Relaxed point defects in Pt3In2 (P63/mmc)

Each is one defect in a periodic cell, named by the atoms that it adds and removes. Nearby atoms may have rearranged, and its site needn't be the most stable one. Unless it was free, the lattice is the bulk crystal's, which may come from another functional.

One Pt vacancy (In24Pt35), relaxed in r2SCAN:
59
Lattice="-8.4186 -4.8605 0 8.4186 -4.8605 0 0 0 13.8244" pbc="T T T"
In -2.705 -8.107 1.142
In 2.705 -8.107 1.142
In 0 -3.245 1.139
Pt -7.035 -5.651 1.237
Pt -4.2 -5.667 1.244
Pt 4.2 -5.667 1.244
Pt 7.035 -5.651 1.237
Pt -2.862 -3.247 1.244
Pt 2.862 -3.247 1.244
Pt -1.414 -5.674 1.271
Pt 1.414 -5.674 1.271
In 0 -9.698 3.386
In -5.617 -6.473 3.445
In 5.617 -6.473 3.445
In 0 -6.442 3.421
In -2.821 -4.855 3.453
In 2.821 -4.855 3.453
Pt 0 -8.11 5.582
Pt -7.03 -5.659 5.64
Pt 7.03 -5.659 5.64
Pt -4.203 -5.659 5.657
Pt -1.411 -5.656 5.655
Pt 1.411 -5.656 5.655
Pt 4.203 -5.659 5.657
Pt -2.806 -3.243 5.653
Pt 2.806 -3.243 5.653
In -2.806 -8.094 5.778
In 2.806 -8.094 5.778
In 0 -3.234 5.778
In -5.615 -6.477 8.039
In 0 -6.48 8.024
In 5.615 -6.477 8.039
Pt -1.391 -8.909 8.153
Pt 1.391 -8.909 8.153
Pt -2.808 -6.467 8.166
Pt 2.808 -6.467 8.166
Pt -4.199 -4.053 8.173
Pt -1.412 -4.052 8.176
Pt 1.412 -4.052 8.176
Pt 4.199 -4.053 8.173
Pt 0 -1.608 8.164
In -2.807 -8.097 10.37
In 2.807 -8.097 10.37
In -2.802 -4.87 10.38
In 2.802 -4.87 10.38
In 0 -3.247 10.38
In 0 -0.003 10.361
Pt -2.791 -6.491 12.588
Pt 2.791 -6.491 12.588
Pt -7.027 -4.084 12.574
Pt -4.207 -4.077 12.58
Pt -1.405 -4.073 12.594
Pt 1.405 -4.073 12.594
Pt 4.207 -4.077 12.58
Pt 7.027 -4.084 12.574
Pt 0 -1.613 12.593
In -2.817 -1.647 12.677
In 2.817 -1.647 12.677
In 0 -6.559 12.84
